Relaxed structures from a DFT study of SiMe3(NMe2) adsorbed on bare Ti(0001)

They can include metastable forms and reference structures, such as a clean host or a free molecule. Learned potentials proposed many of the starting structures, and made any amorphous part.

A slab (C5H15NSiTi64, net moment 10.4 μB), relaxed in rev-vdW-DF2 with the first 32 atoms held:
86
Lattice="11.6682 0 0 -5.8341 10.1049 0 0 0 27.8992" pbc="T T F"
Ti 0 1.684 4.982
Ti 2.917 1.684 4.982
Ti 5.834 1.684 4.982
Ti 8.751 1.684 4.982
Ti -1.459 4.211 4.982
Ti 1.459 4.211 4.982
Ti 4.375 4.211 4.982
Ti 7.293 4.211 4.982
Ti -2.917 6.737 4.982
Ti 0 6.737 4.982
Ti 2.917 6.737 4.982
Ti 5.834 6.737 4.982
Ti -4.375 9.262 4.982
Ti -1.459 9.262 4.982
Ti 1.459 9.262 4.982
Ti 4.375 9.262 4.982
Ti 1.459 0.842 7.287
Ti 4.375 0.842 7.287
Ti 7.293 0.842 7.287
Ti 10.209 0.842 7.287
Ti 0 3.369 7.287
Ti 2.918 3.369 7.287
Ti 5.834 3.369 7.287
Ti 8.751 3.369 7.287
Ti -1.459 5.895 7.287
Ti 1.459 5.895 7.287
Ti 4.375 5.895 7.287
Ti 7.293 5.895 7.287
Ti -2.917 8.421 7.287
Ti 0 8.421 7.287
Ti 2.918 8.421 7.287
Ti 5.834 8.421 7.287
Ti 1.447 4.263 9.624
Ti 5.84 6.768 9.649
Ti -1.404 9.222 9.638
Ti 0.046 1.614 9.725
Ti 2.828 1.629 9.724
Ti 8.794 1.704 9.675
Ti 5.809 1.75 9.673
Ti -1.505 4.192 9.675
Ti 4.417 4.191 9.677
Ti 7.263 4.188 9.675
Ti -2.965 6.731 9.669
Ti 0.009 6.745 9.683
Ti 2.899 6.718 9.68
Ti 1.424 9.249 9.671
Ti -4.405 9.33 9.7
Ti 4.307 9.253 9.669
Ti 4.368 0.796 11.787
Ti 7.305 0.846 11.788
Ti 0.024 3.325 11.772
Ti 2.883 3.357 11.766
Ti -1.45 5.901 11.801
Ti 4.402 5.916 11.816
Ti 7.255 5.873 11.825
Ti 2.891 8.404 11.839
Ti -2.915 8.489 11.771
Ti 10.251 0.854 11.907
Ti 5.843 3.378 11.907
Ti 8.751 3.353 11.87
Ti 1.448 5.864 11.865
Ti 0.002 8.398 11.879
Ti 5.83 8.47 11.852
Ti 1.5 0.759 12.302
H -1.434 2.551 12.891
C 5.7 9.999 13.707
H 5.617 8.927 14.018
H 10.591 0.366 14.089
H 0.348 2.557 14.197
N 1.042 0.53 14.385
H -2.895 7.739 14.36
H 7.095 7.357 14.848
H 4.202 0.371 15.026
C 0.71 1.86 14.97
C -3.651 7.874 15.156
H 1.608 2.303 15.418
Si -3.896 9.659 15.645
H -0.09 1.764 15.725
C 3.592 0.371 15.944
H -3.26 7.349 16.046
H 3.514 1.407 16.302
H -1.695 9.9 16.707
H 5.676 9.346 16.974
C -4.967 9.689 17.19
H 0.803 0.579 17.653
H -4.543 9.002 17.939

A slab (C5H15NSiTi64, net moment 3.7 μB), relaxed in vdW-DF2 with the first 32 atoms held:
86
Lattice="11.8977 0 0 -5.9488 10.3037 0 0 0 28.448" pbc="T T F"
Ti 0 1.717 5.08
Ti 2.975 1.717 5.08
Ti 5.949 1.717 5.08
Ti 8.924 1.717 5.08
Ti -1.487 4.294 5.08
Ti 1.487 4.294 5.08
Ti 4.461 4.294 5.08
Ti 7.436 4.294 5.08
Ti -2.975 6.869 5.08
Ti 0 6.869 5.08
Ti 2.975 6.869 5.08
Ti 5.949 6.869 5.08
Ti -4.461 9.445 5.08
Ti -1.487 9.445 5.08
Ti 1.487 9.445 5.08
Ti 4.461 9.445 5.08
Ti 1.487 0.859 7.43
Ti 4.461 0.859 7.43
Ti 7.436 0.859 7.43
Ti 10.41 0.859 7.43
Ti 0 3.435 7.43
Ti 2.975 3.435 7.43
Ti 5.949 3.435 7.43
Ti 8.924 3.435 7.43
Ti -1.487 6.011 7.43
Ti 1.487 6.011 7.43
Ti 4.461 6.011 7.43
Ti 7.436 6.011 7.43
Ti -2.975 8.586 7.43
Ti 0 8.586 7.43
Ti 2.975 8.586 7.43
Ti 5.949 8.586 7.43
Ti 1.483 4.338 9.807
Ti -3.011 6.86 9.848
Ti 5.955 6.912 9.848
Ti -1.426 9.414 9.819
Ti 0.048 1.651 9.936
Ti 2.891 1.655 9.914
Ti 8.978 1.732 9.87
Ti 5.928 1.779 9.861
Ti -1.531 4.289 9.862
Ti 4.501 4.274 9.87
Ti 7.408 4.268 9.857
Ti 2.961 6.849 9.863
Ti 0.007 6.876 9.873
Ti 1.46 9.429 9.854
Ti 4.411 9.439 9.868
Ti -4.5 9.507 9.898
Ti 4.453 0.813 12.022
Ti 7.449 0.858 12.015
Ti 0.019 3.417 12
Ti 2.928 3.412 12.001
Ti -1.485 6.031 12.041
Ti 4.486 6.031 12.049
Ti 7.406 5.988 12.045
Ti -2.957 8.652 11.985
Ti 5.967 3.445 12.13
Ti 8.926 3.417 12.094
Ti 1.477 5.977 12.086
Ti 0.005 8.569 12.102
Ti 2.95 8.567 12.06
Ti 5.941 8.635 12.11
Ti 10.448 0.858 12.155
Ti 1.559 0.762 12.574
H -1.464 2.607 13.114
C 5.838 10.218 14.077
H 5.787 9.166 14.4
H 10.861 0.378 14.461
H 0.319 2.595 14.525
N 1.091 0.59 14.733
H -3.015 7.977 14.781
C 0.724 1.945 15.3
H 4.291 0.414 15.408
H 7.261 7.608 15.385
C -3.708 8.137 15.611
H 1.613 2.425 15.707
Si -3.952 9.953 16.038
H -0.039 1.844 16.079
C 3.667 0.481 16.303
H -3.266 7.658 16.493
H 3.585 1.535 16.578
H -1.754 10.273 17.116
H 5.872 9.689 17.43
C -5.003 10.031 17.614
H 0.894 0.729 18.046
H -4.569 9.369 18.369
